Relaxed point defects in Ac4O3I4 (Pmm2)

Each is one defect in a periodic cell, named by the atoms that it adds and removes. Nearby atoms may have rearranged, and its site needn't be the most stable one. Unless it was free, the lattice is the bulk crystal's, which may come from another functional.

One Ac vacancy (Ac19I20O15, charge -3), loosely relaxed in r2SCAN+rVV10:
54
Lattice="8.6127 -8.6462 0 8.6127 0 -8.8882 4.3064 8.6462 8.8882" pbc="T T T"
I 15.083 -6.476 -7.115
I 10.737 -2.19 -7.125
I 4.306 -0.015 -4.396
I 8.612 -4.344 -4.271
I 12.906 -4.34 -4.304
I 8.603 -0.024 -4.329
I 12.895 -0.035 -4.341
I 17.23 -4.324 -4.194
Ac 15.072 -2.108 -2.597
Ac 19.382 -2.115 -2.565
Ac 6.485 2.115 -2.562
Ac 15.045 2.101 -2.591
Ac 10.778 -6.535 -2.541
Ac 6.461 -2.098 -2.549
Ac 10.768 -2.049 -2.542
O 8.608 -6.478 -1.292
O 12.911 -6.481 -1.283
O 4.289 -2.167 -1.279
O 8.569 -2.216 -1.29
O 12.956 -2.206 -1.304
O 17.225 -2.127 -1.326
O 2.159 0.014 -1.262
O 6.406 -0.033 -1.277
O 15.113 -0.029 -1.303
O 19.38 0.008 -1.27
O 17.227 2.168 -1.293
O 12.941 6.543 -1.316
O 10.76 -0.244 -1.087
O 8.288 2.182 -1.084
O 13.24 2.181 -1.109
Ac 12.901 4.284 -0.158
Ac 17.201 -0.014 -0.053
Ac 8.65 0.061 -0.081
Ac 12.889 0.054 -0.102
Ac 8.629 4.298 -0.14
Ac 8.617 -4.308 -0.033
Ac 12.973 -4.304 -0.049
Ac 4.318 0.007 -0.024
I 6.451 -2.178 1.766
I 10.782 -2.218 1.847
I 15.101 -2.175 1.777
I 2.137 2.169 1.759
I 10.772 2.193 1.795
I 10.774 6.49 1.793
I 6.377 2.168 1.885
I 15.138 2.152 1.862
I 8.63 0.024 4.453
I 12.934 0.041 4.481
I 8.642 4.33 4.602
I 4.322 4.349 4.715
Ac 10.762 2.102 6.342
Ac 6.459 6.545 6.319
Ac 8.561 4.316 8.834
Ac 12.92 -0.004 8.854

One Ac vacancy (Ac19I20O15, charge -1, atomic moments summing to 0.6 μB), relaxed in r2SCAN+rVV10:
54
Lattice="8.6127 -8.6462 0 8.6127 0 -8.8882 4.3064 8.6462 8.8882" pbc="T T T"
Ac 12.911 -4.322 -8.874
I 15.058 -6.457 -7.204
I 10.757 -2.203 -7.086
I 8.609 0.048 -4.463
I 4.302 0 -4.353
I 12.9 -0.019 -4.368
I 8.618 -4.33 -4.264
I 12.91 -4.322 -4.269
I 17.219 -4.309 -4.244
Ac 10.719 -6.562 -2.474
Ac 6.503 -2.077 -2.492
Ac 10.712 -2.083 -2.489
Ac 15.066 -2.102 -2.533
Ac 19.38 -2.112 -2.538
Ac 6.45 2.12 -2.536
Ac 10.764 2.114 -2.539
Ac 15.081 2.107 -2.52
O 8.613 -6.789 -1.479
O 8.607 -1.858 -1.495
O 12.912 -6.447 -1.252
O 12.924 -2.176 -1.255
O 17.214 -2.179 -1.267
O 6.414 0.046 -1.259
O 10.806 0.042 -1.261
O 19.337 -0.043 -1.253
O 8.608 2.178 -1.279
O 12.926 2.182 -1.267
O 17.22 2.177 -1.253
O 12.917 6.46 -1.274
O 4.316 -2.199 -1.246
O 2.194 -0.045 -1.249
O 15.071 0.001 -1.247
Ac 8.613 -8.634 0.004
Ac 12.927 -4.318 0.002
Ac 4.307 0.004 0.02
Ac 8.608 -0.014 -0.011
Ac 12.912 0.001 0.002
Ac 17.228 -0.004 0.002
Ac 8.621 4.321 -0.023
Ac 12.91 4.325 -0.008
I 6.458 -2.183 1.704
I 10.761 -2.199 1.671
I 2.153 2.204 1.685
I 15.092 -2.189 1.798
I 6.466 2.198 1.817
I 10.763 2.19 1.797
I 15.07 2.18 1.799
I 10.756 6.451 1.805
I 12.921 -0.048 4.443
I 8.635 0.015 4.513
I 4.31 4.313 4.623
I 8.621 4.32 4.637
Ac 10.818 2.083 6.408
Ac 6.471 6.53 6.367

One Ac vacancy (Ac19I20O15, charge -2, atomic moments summing to 0.3 μB), relaxed in r2SCAN+rVV10:
54
Lattice="8.6127 -8.6462 0 8.6127 0 -8.8882 4.3064 8.6462 8.8882" pbc="T T T"
I 15.078 -6.48 -7.114
I 10.737 -2.194 -7.124
I 4.297 -0.017 -4.4
I 8.613 -4.343 -4.278
I 12.912 -4.347 -4.296
I 8.596 -0.021 -4.334
I 12.896 -0.021 -4.33
I 17.251 -4.34 -4.162
Ac 6.467 -2.099 -2.553
Ac 15.067 -2.109 -2.602
Ac 19.379 -2.078 -2.595
Ac 10.763 -2.048 -2.551
Ac 6.485 2.096 -2.57
Ac 15.049 2.098 -2.595
Ac 10.776 -6.526 -2.535
O 8.605 -6.479 -1.291
O 12.912 -6.481 -1.284
O 4.29 -2.173 -1.276
O 8.567 -2.212 -1.288
O 12.962 -2.214 -1.31
O 17.258 -2.156 -1.325
O 2.149 0.004 -1.268
O 6.409 -0.032 -1.28
O 15.125 -0.034 -1.32
O 19.38 0.012 -1.303
O 17.231 2.174 -1.294
O 12.907 6.511 -1.313
O 10.762 -0.243 -1.09
O 8.299 2.199 -1.085
O 13.236 2.2 -1.106
Ac 12.886 0.047 -0.113
Ac 17.209 -0.006 -0.059
Ac 8.655 0.058 -0.08
Ac 8.599 4.289 -0.121
Ac 12.936 4.28 -0.132
Ac 8.618 -4.304 -0.03
Ac 12.925 -4.306 -0.043
Ac 4.316 0.009 -0.023
I 6.457 -2.172 1.785
I 15.099 -2.178 1.767
I 2.134 2.168 1.759
I 10.772 2.202 1.785
I 15.118 2.176 1.845
I 10.766 6.47 1.755
I 10.785 -2.219 1.854
I 6.4 2.197 1.883
I 8.649 0.009 4.468
I 12.923 0.019 4.492
I 8.631 4.335 4.619
I 4.293 4.343 4.746
Ac 10.768 2.132 6.338
Ac 6.462 6.547 6.328
Ac 8.601 4.32 8.844
Ac 12.916 0.002 8.853

One O vacancy (Ac20I20O14, charge -2), loosely relaxed in r2SCAN+rVV10:
54
Lattice="8.6127 -8.6462 0 8.6127 0 -8.8882 4.3064 8.6462 8.8882" pbc="T T T"
I 15.064 -6.488 -7.099
I 10.768 -2.169 -7.09
I 8.609 -4.325 -4.355
I 17.217 -4.333 -4.357
I 4.31 0.009 -4.368
I 8.633 0.003 -4.369
I 12.896 0.001 -4.366
I 12.937 -4.323 -4.348
Ac 15.069 -2.131 -2.552
Ac 19.382 -2.141 -2.552
Ac 10.769 -6.504 -2.534
Ac 10.769 -2.151 -2.535
Ac 6.473 -2.12 -2.548
Ac 6.47 2.131 -2.539
Ac 15.065 2.122 -2.548
Ac 10.769 2.153 -2.533
O 8.61 -6.487 -1.279
O 12.921 -6.482 -1.273
O 4.309 -2.159 -1.285
O 8.615 -2.152 -1.266
O 17.226 -2.165 -1.285
O 12.923 -2.148 -1.264
O 2.153 0.003 -1.259
O 6.452 0 -1.259
O 15.083 -0.003 -1.267
O 19.381 -0.009 -1.262
O 8.612 2.144 -1.26
O 12.914 2.145 -1.271
O 17.223 2.155 -1.288
O 12.923 6.481 -1.285
Ac 8.607 -4.318 -0.001
Ac 12.943 -4.316 -0.003
Ac 4.303 0.001 -0.029
Ac 8.56 0 0.022
Ac 12.979 -0.002 0.018
Ac 17.231 -0.006 -0.039
Ac 8.597 4.319 -0.009
Ac 12.935 4.319 -0.007
I 6.437 -2.174 1.818
I 15.105 -2.172 1.825
I 10.768 -2.141 1.788
I 10.767 2.141 1.776
I 2.144 2.171 1.792
I 6.442 2.178 1.824
I 15.094 2.175 1.809
I 10.774 6.478 1.806
I 8.618 -0.004 4.501
I 12.922 0.005 4.502
I 4.322 4.317 4.528
I 8.628 4.321 4.543
Ac 10.771 2.126 6.344
Ac 6.463 6.519 6.339
Ac 12.92 -0.004 8.853
Ac 8.61 4.323 8.868

One O vacancy (Ac20I20O14, charge -1, atomic moments summing to 0.3 μB), relaxed in r2SCAN+rVV10:
54
Lattice="8.6127 -8.6462 0 8.6127 0 -8.8882 4.3064 8.6462 8.8882" pbc="T T T"
I 15.066 -6.486 -7.104
I 10.768 -2.169 -7.1
I 4.311 0.008 -4.375
I 8.634 0 -4.367
I 12.895 -0.002 -4.364
I 8.605 -4.324 -4.319
I 12.934 -4.32 -4.309
I 17.219 -4.329 -4.319
Ac 15.069 -2.118 -2.553
Ac 19.382 -2.132 -2.553
Ac 15.067 2.111 -2.55
Ac 10.769 -6.513 -2.539
Ac 10.768 -2.152 -2.53
Ac 6.472 -2.11 -2.548
Ac 6.47 2.119 -2.544
Ac 10.769 2.153 -2.533
O 8.609 -6.482 -1.282
O 12.921 -6.478 -1.277
O 4.307 -2.162 -1.286
O 8.616 -2.156 -1.264
O 12.919 -2.154 -1.264
O 17.226 -2.17 -1.284
O 2.153 0.004 -1.266
O 6.453 0.001 -1.259
O 15.082 -0.004 -1.266
O 19.381 -0.009 -1.268
O 8.614 2.149 -1.263
O 12.914 2.148 -1.27
O 17.225 2.158 -1.29
O 12.923 6.477 -1.287
Ac 8.609 -4.322 -0.009
Ac 12.935 -4.32 -0.012
Ac 4.301 0.002 -0.028
Ac 8.554 0.001 0.025
Ac 12.984 -0.001 0.023
Ac 17.234 -0.005 -0.033
Ac 8.606 4.322 -0.017
Ac 12.931 4.322 -0.017
I 6.435 -2.181 1.808
I 15.103 -2.177 1.816
I 10.77 -2.147 1.764
I 10.766 2.15 1.754
I 2.147 2.17 1.787
I 6.443 2.18 1.818
I 15.096 2.182 1.802
I 10.776 6.477 1.798
I 8.616 -0.006 4.493
I 12.922 0.004 4.495
I 4.32 4.318 4.569
I 8.628 4.321 4.583
Ac 10.77 2.114 6.34
Ac 6.463 6.532 6.334
Ac 12.921 -0.003 8.854
Ac 8.612 4.323 8.859

One I vacancy (Ac20I19O15, charge +1), loosely relaxed in r2SCAN+rVV10:
54
Lattice="8.6127 -8.6462 0 8.6127 0 -8.8882 4.3064 8.6462 8.8882" pbc="T T T"
I 15.109 -6.476 -7.12
I 10.772 -2.134 -7.109
I 4.319 0.011 -4.38
I 8.656 0.053 -4.434
I 12.885 0.053 -4.435
I 17.248 -4.364 -4.311
I 8.636 -4.334 -4.262
I 12.924 -4.333 -4.252
Ac 6.483 -2.108 -2.579
Ac 10.777 -2.087 -2.559
Ac 15.067 -2.091 -2.575
Ac 19.373 -2.119 -2.579
Ac 6.474 2.093 -2.554
Ac 15.072 2.11 -2.554
Ac 10.774 -6.55 -2.519
Ac 10.774 2.113 -2.515
O 4.325 -2.16 -1.289
O 8.62 -2.169 -1.29
O 12.923 -2.165 -1.289
O 17.217 -2.179 -1.304
O 6.465 -0.015 -1.278
O 10.767 0 -1.257
O 15.072 -0.001 -1.279
O 19.382 -0.016 -1.288
O 8.595 2.172 -1.27
O 12.927 2.174 -1.27
O 17.237 2.171 -1.291
O 12.913 6.48 -1.292
O 8.612 -6.477 -1.237
O 12.93 -6.474 -1.227
O 2.158 0.013 -1.208
Ac 8.584 -4.319 -0.04
Ac 12.96 -4.318 -0.032
Ac 4.349 -0.035 -0.034
Ac 8.621 -0.006 -0.013
Ac 12.928 0.002 -0.013
Ac 17.221 -0.007 -0.038
Ac 21.496 -0.038 -0.043
Ac 8.622 4.338 -0.027
Ac 12.915 4.326 -0.01
I 6.465 -2.185 1.799
I 10.774 -2.187 1.774
I 15.086 -2.164 1.793
I 6.426 2.17 1.787
I 10.756 2.18 1.78
I 15.091 2.178 1.776
I 10.763 6.47 1.795
I 8.608 0.001 4.487
I 12.924 0.004 4.502
I 4.295 4.306 4.588
I 8.615 4.327 4.624
Ac 10.763 2.098 6.327
Ac 6.464 6.552 6.335
Ac 8.628 4.327 8.852

One I vacancy (Ac20I19O15, charge -1), relaxed in r2SCAN+rVV10:
54
Lattice="8.6127 -8.6462 0 8.6127 0 -8.8882 4.3064 8.6462 8.8882" pbc="T T T"
I 15.094 -6.508 -7.061
I 10.732 -2.165 -7.087
I 4.288 -0.007 -4.404
I 12.932 0.001 -4.402
I 8.619 -4.303 -4.278
I 12.918 -4.322 -4.265
I 17.221 -4.336 -4.275
Ac 10.771 -6.535 -2.551
Ac 15.068 -2.103 -2.555
Ac 19.374 -2.105 -2.567
Ac 6.52 -2.036 -2.578
Ac 10.704 -2.044 -2.578
Ac 6.512 2.042 -2.58
Ac 10.702 2.033 -2.583
Ac 15.068 2.108 -2.544
O 8.607 -6.483 -1.286
O 12.897 -6.493 -1.294
O 17.231 -2.16 -1.287
O 4.293 -2.148 -1.284
O 12.938 -2.148 -1.298
O 2.137 0.002 -1.268
O 15.091 0.003 -1.27
O 19.376 0.003 -1.278
O 12.929 2.15 -1.294
O 17.236 2.175 -1.289
O 12.906 6.477 -1.293
O 8.613 -2.21 -1.246
O 6.41 0.004 -1.194
O 10.809 0 -1.192
O 8.609 2.205 -1.246
Ac 12.905 -4.321 -0.088
Ac 8.61 0.002 -0.068
Ac 12.897 4.309 -0.068
Ac 8.627 -4.343 -0.013
Ac 4.289 0.008 -0.009
Ac 12.93 -0.002 -0.018
Ac 17.233 0.006 -0.032
Ac 8.609 4.338 -0.027
I 6.453 -2.174 1.8
I 10.784 -2.184 1.796
I 15.081 -2.17 1.786
I 2.106 2.133 1.834
I 6.44 2.188 1.793
I 10.772 2.178 1.8
I 15.089 2.197 1.767
I 10.788 6.505 1.819
I 8.608 0.007 4.495
I 12.924 0.004 4.494
I 4.302 4.314 4.629
I 8.623 4.336 4.623
Ac 10.772 2.116 6.33
Ac 6.467 6.546 6.342
Ac 8.635 4.35 8.828
Ac 12.914 -0.002 8.861

One interstitial Ac atom (Ac21I20O15, charge +3), loosely relaxed in r2SCAN+rVV10:
56
Lattice="8.6127 -8.6462 0 8.6127 0 -8.8882 4.3064 8.6462 8.8882" pbc="T T T"
I 15.325 -6.36 -7.069
I 10.868 -2.296 -7.117
I 8.653 0.123 -4.376
I 8.68 -4.342 -4.291
I 12.956 -0.072 -4.263
I 12.946 -4.312 -4.152
I 17.013 -4.309 -3.546
Ac 6.42 -2.039 -2.88
Ac 10.768 -6.607 -2.586
Ac 10.781 -2.071 -2.511
Ac 6.358 2.041 -2.455
Ac 15.048 2.074 -2.541
Ac 19.345 -2.132 -2.425
Ac 10.75 2.07 -2.377
Ac 14.975 -2.05 -2.321
O 4.35 -2.289 -1.465
O 8.525 -2.114 -1.466
O 8.544 -6.611 -1.45
O 2.167 -0.108 -1.362
O 6.414 -0.097 -1.366
O 19.361 -0.028 -1.257
O 17.275 2.145 -1.34
O 12.923 6.404 -1.302
O 12.85 -6.539 -1.224
O 10.759 -0.014 -1.168
O 15.072 0.06 -1.151
O 8.543 2.129 -1.163
O 12.925 2.207 -1.229
O 12.849 -2.189 -1.11
O 17.194 -2.157 -1.1
Ac 8.204 -4.348 -0.628
Ac 4.325 -0.191 -0.137
Ac 8.54 -0.051 -0.043
Ac 12.86 -4.385 0.086
Ac 17.25 0.015 0.056
Ac 12.939 0.076 0.082
Ac 8.595 4.295 0.128
Ac 12.958 4.324 0.075
I 6.632 -2.392 1.801
I 15.033 -2.208 1.829
I 6.399 2.048 1.782
I 10.752 2.204 1.843
I 15.153 2.223 1.819
I 10.822 6.496 1.849
I 10.854 -1.757 1.931
I 2.411 1.541 1.912
Ac 9.607 -4.487 2.52
I 17.201 0.046 4.393
I 8.488 -0.158 4.549
I 12.958 -0.063 4.465
I 8.542 4.234 4.525
I 4.031 4.254 4.452
Ac 10.699 1.912 6.106
Ac 6.421 6.467 6.228
Ac 8.615 4.279 8.711
Ac 4.328 8.594 8.793

One interstitial Ac atom (Ac21I20O15, charge +1, atomic moments summing to 0.8 μB), loosely relaxed in r2SCAN+rVV10:
56
Lattice="8.6127 -8.6462 0 8.6127 0 -8.8882 4.3064 8.6462 8.8882" pbc="T T T"
I 15.081 -6.496 -7.196
I 10.788 -2.2 -7.208
I 8.604 -0.074 -4.53
I 17.266 -4.324 -4.395
I 12.926 -0.198 -4.38
I 4.437 0.038 -4.38
I 12.978 -4.356 -4.323
I 8.644 -4.325 -4.317
Ac 10.818 2.003 -2.857
Ac 10.816 -6.517 -2.593
Ac 10.79 -2.16 -2.63
Ac 6.56 -2.088 -2.553
Ac 15.14 -2.142 -2.588
Ac 6.526 2.099 -2.575
Ac 15.139 2.051 -2.647
O 17.365 -2.081 -1.514
O 8.748 2.076 -1.517
O 12.935 2.169 -1.498
O 4.327 -2.177 -1.379
O 2.167 0.008 -1.351
O 10.794 -0.019 -1.437
O 15.112 -0.021 -1.363
O 17.249 2.149 -1.356
O 12.964 6.505 -1.434
O 8.696 -6.452 -1.271
O 12.958 -6.487 -1.305
O 8.687 -2.186 -1.302
O 12.951 -2.198 -1.326
O 6.527 0.006 -1.296
O 19.462 0.002 -1.327
Ac 9.101 4.319 -0.436
Ac 12.982 4.336 -0.289
Ac 12.905 0.049 -0.205
Ac 12.849 -4.324 -0.107
Ac 4.303 -0.055 -0.129
Ac 8.7 0.021 -0.108
Ac 17.283 -0.021 -0.123
Ac 8.656 -4.33 -0.001
I 15.064 2.352 1.634
I 6.472 -2.302 1.695
I 10.817 2.201 1.687
I 10.789 6.435 1.715
I 10.83 -2.13 1.765
I 2.207 2.14 1.791
I 14.899 -1.328 2.012
I 6.29 1.414 1.995
Ac 7.088 4.378 2.067
I 8.714 0.035 4.438
I 12.895 0.204 4.505
I 4.506 4.338 4.458
I 8.796 4.321 4.778
Ac 10.857 -1.99 6.104
Ac 6.504 6.604 6.226
Ac 10.858 2.127 6.371
Ac 8.626 4.319 8.777
Ac 4.35 8.631 8.826

One interstitial Ac atom (Ac21I20O15, charge +2, atomic moments summing to 0.5 μB), loosely relaxed in r2SCAN+rVV10:
56
Lattice="8.6127 -8.6462 0 8.6127 0 -8.8882 4.3064 8.6462 8.8882" pbc="T T T"
I 15.053 -6.509 -7.183
I 10.735 -2.235 -7.216
I 8.587 -0.128 -4.53
I 17.229 -4.329 -4.382
I 12.935 -0.258 -4.433
I 4.385 0.047 -4.369
I 12.965 -4.374 -4.308
I 8.656 -4.318 -4.275
Ac 10.838 1.948 -2.95
Ac 15.135 2.037 -2.669
Ac 10.8 -2.173 -2.589
Ac 15.126 -2.137 -2.589
Ac 6.506 2.08 -2.562
Ac 10.823 -6.508 -2.535
Ac 6.565 -2.084 -2.509
O 17.387 -2.053 -1.602
O 8.77 2.043 -1.593
O 12.918 2.166 -1.54
O 4.317 -2.167 -1.35
O 10.802 -0.026 -1.448
O 15.091 -0.03 -1.382
O 17.241 2.136 -1.353
O 12.962 -6.449 -1.251
O 8.698 -2.2 -1.259
O 12.96 -2.229 -1.284
O 2.158 0.021 -1.324
O 6.518 0.016 -1.276
O 19.47 0.001 -1.339
O 8.704 -6.43 -1.221
Ac 9.21 4.32 -0.682
Ac 12.973 4.327 -0.338
Ac 12.9 0.063 -0.207
Ac 4.293 -0.064 -0.091
Ac 8.7 0.042 -0.111
Ac 17.272 -0.032 -0.149
Ac 12.895 -4.32 0.02
Ac 8.626 -4.32 0.07
I 15.026 2.298 1.613
I 6.468 -2.266 1.707
I 10.723 2.285 1.68
I 10.661 6.358 1.711
I 10.806 -2.103 1.792
I 2.178 2.14 1.834
I 14.86 -1.454 1.989
I 6.251 1.541 2.011
Ac 7.479 4.379 2.039
I 8.681 0.074 4.401
I 4.554 4.353 4.401
I 12.97 0.256 4.481
I 8.784 4.34 4.948
Ac 10.889 -1.932 6.012
Ac 6.503 6.628 6.234
Ac 10.874 2.131 6.394
O 4.337 6.507 7.432
Ac 8.602 4.312 8.778
Ac 4.333 8.624 8.837

One interstitial O atom (Ac20I20O16, charge -2), loosely relaxed in r2SCAN+rVV10:
56
Lattice="8.6127 -8.6462 0 8.6127 0 -8.8882 4.3064 8.6462 8.8882" pbc="T T T"
I 10.739 -2.245 -7.187
I 15.06 -6.497 -7.118
I 4.308 -0.016 -4.395
I 8.631 -0.022 -4.387
I 12.864 -0.05 -4.395
I 17.171 -4.35 -4.316
I 8.675 -4.279 -4.201
I 12.887 -4.314 -4.248
Ac 19.379 -2.065 -2.678
Ac 6.425 2.092 -2.562
Ac 15.081 2.066 -2.608
Ac 10.78 -6.554 -2.525
Ac 6.473 -2.077 -2.529
Ac 10.769 -2.07 -2.483
Ac 15.06 -2.131 -2.479
Ac 10.759 2.182 -2.475
O 8.459 2.076 -1.377
O 13.056 2.076 -1.391
O 17.257 2.126 -1.355
O 8.602 -6.502 -1.327
O 4.327 -2.178 -1.269
O 17.227 -2.132 -1.317
O 19.387 -0.004 -1.299
O 12.921 6.519 -1.321
O 12.898 -6.49 -1.246
O 12.892 -2.159 -1.21
O 8.603 -2.144 -1.235
O 2.17 -0.002 -1.24
O 6.431 -0.016 -1.225
O 10.759 -0.009 -1.195
O 15.07 -0.019 -1.24
O 10.762 2.977 -0.283
Ac 8.59 -4.344 -0.068
Ac 17.238 -0.023 -0.071
Ac 8.813 4.263 -0.104
Ac 12.727 4.256 -0.111
Ac 12.921 -4.33 0.008
Ac 4.305 -0.019 0.005
Ac 8.624 0.068 0.005
Ac 12.906 0.071 0.002
I 15.128 -2.215 1.719
I 6.422 -2.225 1.752
I 10.749 -2.201 1.814
I 2.119 2.151 1.771
I 6.449 2.171 1.798
I 15.1 2.196 1.758
I 10.78 6.474 1.805
I 10.773 1.978 2.486
I 8.467 -0.113 4.484
I 13.089 -0.062 4.489
I 4.33 4.304 4.553
I 8.611 4.37 4.655
Ac 10.775 2.032 6.2
Ac 6.454 6.511 6.381
Ac 12.902 -0.027 8.824
Ac 8.619 4.27 8.777

One interstitial I atom (Ac20I21O15, charge +1), loosely relaxed in r2SCAN+rVV10:
56
Lattice="8.6127 -8.6462 0 8.6127 0 -8.8882 4.3064 8.6462 8.8882" pbc="T T T"
Ac 8.642 0.028 -8.845
I 15.099 -6.434 -7.063
I 10.901 -2.143 -7.04
I 8.481 -0.289 -4.712
I 17.191 -4.241 -4.409
I 13.133 -0.156 -4.433
I 4.298 -0.023 -4.378
I 8.624 -4.383 -4.294
I 12.98 -4.332 -4.276
Ac 10.585 1.661 -3.249
Ac 10.83 -2.22 -2.613
Ac 6.457 -2.132 -2.568
Ac 6.456 2.077 -2.618
Ac 10.779 -6.56 -2.536
Ac 19.377 -1.946 -2.464
Ac 15.101 2.131 -2.529
Ac 15.154 -2.154 -2.39
O 8.631 1.638 -1.917
O 10.859 -0.033 -1.522
O 8.658 -2.198 -1.364
O 12.898 -6.469 -1.256
O 4.302 -2.194 -1.302
O 12.94 -2.224 -1.263
O 6.418 -0.041 -1.318
O 8.64 -6.454 -1.225
O 2.148 -0.006 -1.231
O 15.102 0.015 -1.218
O 19.381 0.059 -1.189
O 17.247 2.228 -1.246
O 12.903 6.465 -1.196
O 13.19 2.254 -1.126
I 10.441 3.889 -1.149
O 17.156 -2.121 -0.952
Ac 8.678 0.006 -0.211
Ac 12.883 0.089 -0.115
Ac 4.376 -4.285 0.024
Ac 8.627 -4.297 0.002
Ac 12.894 -4.329 0.019
Ac 4.337 -0.013 -0.049
Ac 17.205 0.111 0.076
Ac 13.233 4.305 0.188
Ac 8.199 4.694 0.795
I 6.538 -2.125 1.708
I 10.752 -2.124 1.727
I 6.459 2.061 1.807
I 10.804 6.483 1.813
I 2.171 2.135 1.887
I 10.719 2.062 1.955
I 15.143 2.175 1.956
I 14.769 -1.865 2.05
I 8.573 4.353 4.53
I 8.631 -0.035 4.596
I 12.857 0.03 4.627
I 4.251 4.303 4.632
Ac 10.78 2.15 6.381
Ac 6.437 6.536 6.375

One interstitial I atom (Ac20I21O15, charge -1), loosely relaxed in r2SCAN+rVV10:
56
Lattice="8.6127 -8.6462 0 8.6127 0 -8.8882 4.3064 8.6462 8.8882" pbc="T T T"
Ac 8.662 0.037 -8.756
I 14.443 -6.356 -7.232
I 10.771 -2.173 -7.084
I 8.703 2.044 -5.773
I 4.331 -0.071 -4.377
I 12.881 -0.035 -4.426
I 8.634 -4.48 -4.186
I 12.946 -4.302 -4.201
I 8.636 -0.699 -4.134
I 17.314 -3.887 -3.961
Ac 6.581 2.011 -2.712
Ac 10.754 2.056 -2.656
Ac 15.094 -1.973 -2.603
Ac 15.037 2.134 -2.623
Ac 19.424 -1.948 -2.452
Ac 10.819 -6.552 -2.45
Ac 6.502 -2.283 -2.386
Ac 10.799 -2.248 -2.383
O 13.091 -6.536 -1.439
O 8.661 2.12 -1.394
O 4.274 -2.165 -1.28
O 13.012 -2.125 -1.273
O 6.555 -0.063 -1.292
O 10.787 -0.026 -1.273
O 15.03 0.071 -1.281
O 12.872 2.176 -1.346
O 17.122 2.189 -1.34
O 17.217 -2.046 -1.211
O 2.18 0.009 -1.191
O 12.943 6.553 -1.218
O 8.658 -6.479 -1.084
O 8.661 -2.324 -1.075
O 19.4 0.075 -1.109
Ac 13.193 -4.317 -0.179
Ac 8.644 4.35 -0.183
Ac 4.43 -0.005 -0.081
Ac 12.881 4.332 -0.09
Ac 17.044 4.349 -0.068
Ac 8.664 -0.031 -0.034
Ac 12.91 0.046 -0.031
Ac 17.135 0.043 0.013
Ac 8.667 -4.412 0.253
I 2.882 2.289 1.554
I 10.756 2.208 1.735
I 6.447 -2.182 1.804
I 10.879 -2.178 1.78
I 15.096 -2.167 1.807
I 6.655 2.188 1.753
I 14.921 2.198 1.805
I 10.755 6.462 1.758
I 8.692 0.091 4.497
I 12.914 0.059 4.556
I 8.638 4.345 4.656
I 4.277 4.397 4.663
Ac 6.442 6.606 6.341
Ac 10.773 2.143 6.51

One interstitial I atom (Ac20I21O15, charge -3), loosely relaxed in r2SCAN+rVV10:
56
Lattice="8.6127 -8.6462 0 8.6127 0 -8.8882 4.3064 8.6462 8.8882" pbc="T T T"
I 10.822 -2.153 -7.1
I 13.584 -6.575 -6.524
I 16.819 -6.235 -6.538
I 12.983 0.01 -4.377
I 8.637 -4.322 -4.314
I 8.681 -0.195 -4.293
I 12.945 -4.103 -4.151
I 17.327 -4.03 -4.008
Ac 6.514 2.098 -2.744
Ac 10.853 -6.565 -2.646
Ac 6.506 -2.198 -2.577
Ac 10.808 -2.097 -2.559
Ac 10.782 2.149 -2.624
Ac 15.052 2.165 -2.565
Ac 15.1 -2.001 -2.538
Ac 19.43 -1.984 -2.482
O 13.038 -6.501 -1.452
O 6.539 0.005 -1.379
O 8.619 2.179 -1.4
O 8.755 -6.491 -1.342
O 4.364 -2.223 -1.273
O 8.659 -2.143 -1.315
O 12.955 -2.098 -1.271
O 2.222 0.005 -1.263
O 10.775 0.042 -1.299
O 12.872 2.192 -1.349
O 17.174 2.185 -1.305
O 17.247 -2.078 -1.234
O 15.039 0.076 -1.245
O 12.936 6.544 -1.234
O 19.422 0.086 -1.145
Ac 13.033 -4.313 -0.174
Ac 4.428 -0.015 -0.151
Ac 8.726 -4.315 -0.132
Ac 8.633 0.031 -0.111
Ac 8.616 4.351 -0.13
Ac 8.716 -8.559 -0.001
Ac 12.877 0.047 -0.042
Ac 17.196 0.06 -0.026
Ac 17.246 4.291 -0.002
Ac 12.866 4.363 -0.045
I 2.864 2.135 1.727
I 6.632 2.178 1.716
I 6.536 -2.188 1.75
I 10.799 -2.178 1.755
I 15.082 -2.156 1.762
I 10.665 2.195 1.765
I 14.557 2.23 1.779
I 10.775 6.529 1.798
I 8.651 0.048 4.533
I 12.927 -0.026 4.535
I 8.627 4.299 4.556
I 4.332 4.403 4.578
I 8.577 8.351 4.699
Ac 10.802 2.173 6.403
Ac 6.47 6.474 6.411

One interstitial I atom (Ac20I21O15, charge -2, atomic moments summing to 0.3 μB), loosely relaxed in r2SCAN+rVV10:
56
Lattice="8.6127 -8.6462 0 8.6127 0 -8.8882 4.3064 8.6462 8.8882" pbc="T T T"
I 10.83 -2.175 -7.134
I 13.597 -6.555 -6.513
I 16.845 -6.194 -6.529
I 12.979 0.012 -4.391
I 8.648 -4.334 -4.274
I 8.692 -0.199 -4.323
I 12.959 -4.116 -4.092
I 17.321 -4.046 -3.954
Ac 6.519 2.077 -2.73
Ac 10.845 -6.586 -2.643
Ac 6.504 -2.171 -2.595
Ac 10.801 -2.079 -2.555
Ac 10.787 2.134 -2.624
Ac 15.056 2.155 -2.564
Ac 15.1 -1.982 -2.538
Ac 19.434 -1.967 -2.46
O 13.036 -6.504 -1.452
O 8.764 -6.498 -1.355
O 6.539 0.005 -1.376
O 8.625 2.171 -1.406
O 4.364 -2.211 -1.281
O 8.657 -2.129 -1.326
O 12.951 -2.099 -1.276
O 2.221 0.007 -1.261
O 10.775 0.048 -1.313
O 15.033 0.08 -1.255
O 12.87 2.205 -1.348
O 17.163 2.184 -1.313
O 17.24 -2.074 -1.233
O 12.94 6.536 -1.214
O 19.422 0.083 -1.141
Ac 8.661 -4.32 -0.17
Ac 13.026 -4.321 -0.198
Ac 4.433 -0.019 -0.137
Ac 8.634 0.024 -0.102
Ac 8.624 4.348 -0.15
Ac 8.712 -8.552 0.01
Ac 4.402 -4.36 -0.034
Ac 12.875 0.042 -0.041
Ac 17.188 0.059 -0.026
Ac 12.849 4.354 -0.043
I 10.788 -2.198 1.722
I 15.068 -2.164 1.739
I 2.888 2.144 1.735
I 6.635 2.188 1.708
I 10.668 2.204 1.734
I 6.537 -2.193 1.751
I 14.553 2.222 1.793
I 10.765 6.525 1.788
I 12.918 -0.038 4.528
I 8.663 0.054 4.523
I 8.615 4.298 4.591
I 4.322 4.401 4.646
I 8.561 8.357 4.669
Ac 10.799 2.171 6.416
Ac 6.472 6.497 6.424
